Relaxed structures: P63/mmc Ta4AlC3(0001) on P63/mmc PtSn(10-10)

8 cells of Ta4AlC3(0001) on 3 of PtSn(10-10), with [1-100] along [0001]; the film is strained by +1.2% and −0.7% in the plane and −0.1% along its normal. The learned potential PET-MAD placed the film on the substrate, for up to three pairs of terminations. DFT then relaxed up to 6 Å on each side of the interface, with the rest of the substrate held and the rest of the film rigid, and the same atoms of each slab alone.

The interface (8 Al, 24 C, 24 Pt, 24 Sn and 32 Ta atoms), relaxed in r2SCAN+rVV10:
112
Lattice="0 5.4663 0 -12.3842 0 0 0 0 38.4" pbc="T T F"
Sn -8.258 1.37 6.898
Sn -4.129 1.37 6.898
Sn -0.001 1.37 6.898
Pt -10.324 2.757 7.954
Pt -6.196 2.757 7.954
Pt -2.067 2.757 7.954
Pt -10.324 5.452 7.957
Pt -6.196 5.452 7.957
Pt -2.068 5.452 7.957
Sn -8.257 4.101 9.091
Sn -4.129 4.101 9.091
Sn -0.001 4.101 9.091
Sn -10.318 1.369 10.289
Sn -6.19 1.369 10.289
Sn -2.062 1.369 10.289
Pt -8.257 2.734 11.47
Pt -4.129 2.734 11.47
Pt -0.001 2.734 11.47
Pt -8.258 5.465 11.469
Pt -4.13 5.465 11.469
Pt -0.002 5.465 11.469
Sn -10.32 4.1 12.644
Sn -6.192 4.1 12.644
Sn -2.064 4.1 12.644
Sn -8.256 1.367 13.836
Sn -4.128 1.367 13.836
Sn 0 1.367 13.836
Pt -6.192 0.019 15.021
Pt -10.304 2.721 15.033
Pt -2.083 2.719 15.045
Pt -10.353 5.455 14.979
Pt -2.034 5.453 14.972
Pt -6.188 2.751 15.058
Sn -8.271 4.107 16.209
Sn -4.113 4.119 16.221
Sn -0.002 4.111 16.252
Sn -1.936 1.245 17.376
Sn -10.44 1.276 17.373
Sn -6.195 1.446 17.439
Pt -8.424 0.035 18.461
Pt -3.956 0.027 18.497
Pt -0.002 2.656 18.525
Sn -2.236 3.748 19.383
Sn -10.187 3.815 19.38
Sn -6.205 4.551 19.476
Pt -0.051 0.086 19.559
Pt -7.765 2.381 19.618
Pt -4.689 2.362 19.622
Ta -0.041 2.754 21.595
Ta -10.863 0.085 21.735
Ta -7.828 0.109 21.698
Ta -4.638 0.11 21.708
Ta -1.61 0.083 21.73
Ta -9.315 2.771 21.822
Ta -6.232 2.779 21.811
Ta -3.153 2.773 21.83
C -6.235 0.95 22.902
C -0.045 0.997 22.899
C -10.909 3.74 22.908
C -1.558 3.74 22.91
C -7.787 3.75 22.927
C -4.683 3.751 22.931
C -9.335 0.975 22.958
C -3.131 0.976 22.962
Ta -10.885 1.906 24.2
Ta -7.788 1.9 24.222
Ta -4.681 1.901 24.225
Ta -1.583 1.904 24.201
Ta -6.235 4.647 24.198
Ta -0.042 4.646 24.177
Ta -9.315 4.654 24.209
Ta -3.155 4.655 24.213
C -10.884 0.093 25.544
C -1.584 0.094 25.544
C -9.333 2.823 25.547
C -3.135 2.823 25.548
C -0.041 2.833 25.533
C -7.786 0.088 25.55
C -4.683 0.088 25.551
C -6.235 2.821 25.553
Ta -9.33 1.008 26.864
Ta -6.234 1.008 26.864
Ta -3.138 1.008 26.864
Ta -0.042 1.008 26.864
Ta -10.878 3.742 26.864
Ta -7.782 3.742 26.864
Ta -4.686 3.742 26.864
Ta -1.59 3.742 26.864
C -10.879 1.926 28.148
C -7.783 1.926 28.148
C -4.687 1.926 28.148
C -1.591 1.926 28.148
C -9.331 4.659 28.148
C -6.235 4.659 28.148
C -3.139 4.659 28.148
C -0.043 4.659 28.148
Ta -10.881 0.115 29.337
Ta -7.785 0.115 29.337
Ta -4.689 0.115 29.337
Ta -1.593 0.115 29.337
Ta -9.333 2.848 29.337
Ta -6.236 2.848 29.337
Ta -3.14 2.848 29.337
Ta -0.044 2.848 29.337
Al -9.328 1.023 31.527
Al -6.232 1.023 31.527
Al -3.136 1.023 31.527
Al -0.04 1.023 31.527
Al -10.876 3.757 31.527
Al -7.78 3.757 31.527
Al -4.684 3.757 31.527
Al -1.588 3.757 31.527

The strained slab of P63/mmc Ta4AlC3(0001) alone (8 Al, 24 C and 32 Ta atoms), relaxed in r2SCAN+rVV10:
64
Lattice="0 5.4663 0 -12.3842 0 0 0 0 23.04" pbc="T T F"
Ta -10.882 0.068 6.641
Ta -7.786 0.068 6.641
Ta -4.69 0.068 6.641
Ta -1.594 0.068 6.641
Ta -9.334 2.801 6.641
Ta -6.238 2.801 6.641
Ta -3.142 2.801 6.641
Ta -0.046 2.801 6.641
C -9.334 0.984 7.796
C -6.238 0.983 7.796
C -3.142 0.984 7.796
C -0.046 0.984 7.796
C -10.882 3.717 7.795
C -7.786 3.717 7.796
C -4.69 3.717 7.795
C -1.594 3.717 7.796
Ta -10.882 1.902 9.094
Ta -7.786 1.902 9.094
Ta -4.69 1.902 9.094
Ta -1.594 1.902 9.094
Ta -9.335 4.635 9.094
Ta -6.238 4.635 9.094
Ta -3.142 4.635 9.094
Ta -0.046 4.635 9.094
C -10.882 0.082 10.432
C -7.786 0.082 10.432
C -4.69 0.082 10.432
C -1.594 0.082 10.432
C -9.334 2.815 10.432
C -6.238 2.815 10.433
C -3.142 2.815 10.433
C -0.046 2.815 10.432
Ta -9.334 0.999 11.747
Ta -6.238 0.999 11.747
Ta -3.142 0.999 11.747
Ta -0.046 0.999 11.747
Ta -10.882 3.732 11.747
Ta -7.786 3.732 11.747
Ta -4.69 3.732 11.747
Ta -1.594 3.732 11.747
C -10.883 1.917 13.031
C -7.787 1.917 13.031
C -4.691 1.917 13.031
C -1.595 1.917 13.031
C -9.335 4.65 13.031
C -6.239 4.65 13.031
C -3.143 4.65 13.031
C -0.047 4.65 13.031
Ta -10.884 0.105 14.22
Ta -7.788 0.105 14.22
Ta -4.692 0.105 14.22
Ta -1.596 0.105 14.22
Ta -9.336 2.839 14.22
Ta -6.24 2.839 14.22
Ta -3.144 2.839 14.22
Ta -0.048 2.839 14.22
Al -9.332 1.014 16.411
Al -6.236 1.014 16.411
Al -3.14 1.014 16.411
Al -0.044 1.014 16.411
Al -10.88 3.747 16.411
Al -7.784 3.747 16.411
Al -4.688 3.747 16.411
Al -1.592 3.747 16.411

The interface (8 Al, 24 C, 24 Pt, 24 Sn and 32 Ta atoms), relaxed in r2SCAN+rVV10:
112
Lattice="0 5.4663 0 -12.3842 0 0 0 0 38.4" pbc="T T F"
Sn -8.258 1.37 7.047
Sn -4.129 1.37 7.047
Sn -0.001 1.37 7.047
Pt -10.324 2.757 8.103
Pt -6.196 2.757 8.103
Pt -2.067 2.757 8.103
Pt -10.324 5.452 8.107
Pt -6.196 5.452 8.107
Pt -2.068 5.452 8.107
Sn -8.257 4.101 9.24
Sn -4.129 4.101 9.24
Sn -0.001 4.101 9.24
Sn -10.318 1.369 10.438
Sn -6.19 1.369 10.438
Sn -2.062 1.369 10.438
Pt -8.257 2.734 11.62
Pt -4.129 2.734 11.62
Pt -0.001 2.734 11.62
Pt -8.258 5.465 11.618
Pt -4.13 5.465 11.618
Pt -0.002 5.465 11.618
Sn -10.32 4.1 12.793
Sn -6.192 4.1 12.793
Sn -2.064 4.1 12.793
Sn -8.256 1.367 13.985
Sn -4.128 1.367 13.985
Sn 0 1.367 13.985
Pt -2.12 5.443 15.133
Pt -10.317 0.041 15.167
Pt -6.224 2.713 15.186
Pt -2.037 2.705 15.197
Pt -10.316 2.768 15.201
Pt -6.13 5.447 15.151
Sn -8.248 4.125 16.328
Sn -0.004 4.124 16.311
Sn -4.125 4.049 16.414
Sn -2.167 1.223 17.541
Sn -6.105 1.289 17.538
Sn -10.289 1.546 17.617
Pt -0.02 0.081 18.541
Pt -8.196 0.07 18.57
Pt -4.111 2.537 18.803
Sn -1.809 3.796 19.276
Sn -6.325 3.899 19.321
Pt -11.907 2.419 19.84
Pt -8.615 2.466 19.81
Sn -10.306 4.632 19.837
Pt -4.029 5.295 19.778
Al -8.384 0.584 21.51
Al -4.056 3.239 21.517
Al -12.119 0.585 21.557
Al -5.474 0.506 21.652
Al -2.618 0.491 21.662
Al -10.247 2.681 21.734
Al -7.257 3.176 21.779
Al -0.88 3.188 21.781
Ta -5.596 2.285 23.848
Ta -10.254 5.017 23.782
Ta -11.801 2.267 23.941
Ta -8.706 2.267 23.939
Ta -2.525 2.284 23.851
Ta -7.158 5.024 23.856
Ta -4.061 5.008 23.921
Ta -0.964 5.022 23.864
C -10.253 1.328 25.086
C -7.134 1.363 25.084
C -4.062 1.369 25.081
C -0.988 1.364 25.088
C -11.787 4.116 25.064
C -8.717 4.115 25.06
C -5.623 4.095 25.078
C -2.501 4.094 25.082
Ta -8.711 0.437 26.348
Ta -11.794 0.438 26.35
Ta -5.612 0.45 26.355
Ta -2.511 0.449 26.357
Ta -10.252 3.191 26.356
Ta -7.151 3.184 26.354
Ta -4.062 3.178 26.352
Ta -0.971 3.183 26.357
C -11.801 2.266 27.682
C -8.705 2.266 27.682
C -5.609 2.266 27.682
C -2.513 2.266 27.682
C -10.253 4.999 27.682
C -7.157 4.999 27.682
C -4.061 4.999 27.682
C -0.965 4.999 27.682
Ta -10.252 1.346 29.004
Ta -7.156 1.346 29.004
Ta -4.06 1.346 29.004
Ta -0.964 1.346 29.004
Ta -11.8 4.079 29.004
Ta -8.704 4.079 29.004
Ta -5.608 4.079 29.004
Ta -2.512 4.079 29.004
C -11.801 0.434 30.285
C -8.705 0.434 30.285
C -5.609 0.434 30.285
C -2.513 0.434 30.285
C -10.253 3.167 30.285
C -7.157 3.167 30.285
C -4.061 3.167 30.285
C -0.965 3.167 30.285
Ta -11.801 2.253 31.483
Ta -8.705 2.253 31.483
Ta -5.609 2.253 31.483
Ta -2.513 2.253 31.483
Ta -10.253 4.986 31.483
Ta -7.157 4.986 31.483
Ta -4.061 4.986 31.483
Ta -0.965 4.986 31.483

The strained slab of P63/mmc Ta4AlC3(0001) alone (8 Al, 24 C and 32 Ta atoms), relaxed in r2SCAN+rVV10:
64
Lattice="0 5.4663 0 -12.3842 0 0 0 0 23.04" pbc="T T F"
Al -11.79 0.497 6.574
Al -8.696 0.496 6.574
Al -5.598 0.498 6.575
Al -2.503 0.498 6.575
Al -10.243 3.231 6.575
Al -7.147 3.231 6.575
Al -4.051 3.229 6.575
Al -0.954 3.23 6.575
Ta -11.791 2.308 8.809
Ta -8.695 2.308 8.809
Ta -5.599 2.308 8.809
Ta -2.502 2.308 8.809
Ta -10.243 5.041 8.809
Ta -7.147 5.041 8.809
Ta -4.051 5.041 8.808
Ta -0.955 5.041 8.809
C -10.243 1.395 10.009
C -7.147 1.395 10.009
C -4.051 1.395 10.009
C -0.955 1.395 10.009
C -11.791 4.128 10.009
C -8.694 4.128 10.009
C -5.599 4.129 10.009
C -2.503 4.129 10.009
Ta -11.791 0.479 11.286
Ta -8.695 0.479 11.286
Ta -5.598 0.48 11.286
Ta -2.503 0.479 11.286
Ta -10.243 3.212 11.286
Ta -7.147 3.212 11.286
Ta -4.051 3.212 11.286
Ta -0.955 3.212 11.286
C -11.791 2.295 12.611
C -8.695 2.295 12.611
C -5.599 2.295 12.611
C -2.502 2.295 12.611
C -10.243 5.028 12.611
C -7.147 5.028 12.611
C -4.051 5.028 12.611
C -0.955 5.028 12.611
Ta -10.242 1.375 13.932
Ta -7.146 1.375 13.932
Ta -4.05 1.375 13.932
Ta -0.954 1.375 13.932
Ta -11.79 4.108 13.932
Ta -8.694 4.108 13.932
Ta -5.598 4.108 13.932
Ta -2.502 4.108 13.932
C -11.79 0.462 15.214
C -8.694 0.462 15.214
C -5.598 0.462 15.214
C -2.502 0.462 15.214
C -10.242 3.196 15.214
C -7.146 3.196 15.214
C -4.05 3.196 15.214
C -0.954 3.196 15.214
Ta -11.79 2.282 16.412
Ta -8.694 2.282 16.412
Ta -5.598 2.282 16.412
Ta -2.502 2.282 16.412
Ta -10.242 5.015 16.412
Ta -7.146 5.015 16.412
Ta -4.05 5.015 16.412
Ta -0.954 5.015 16.412
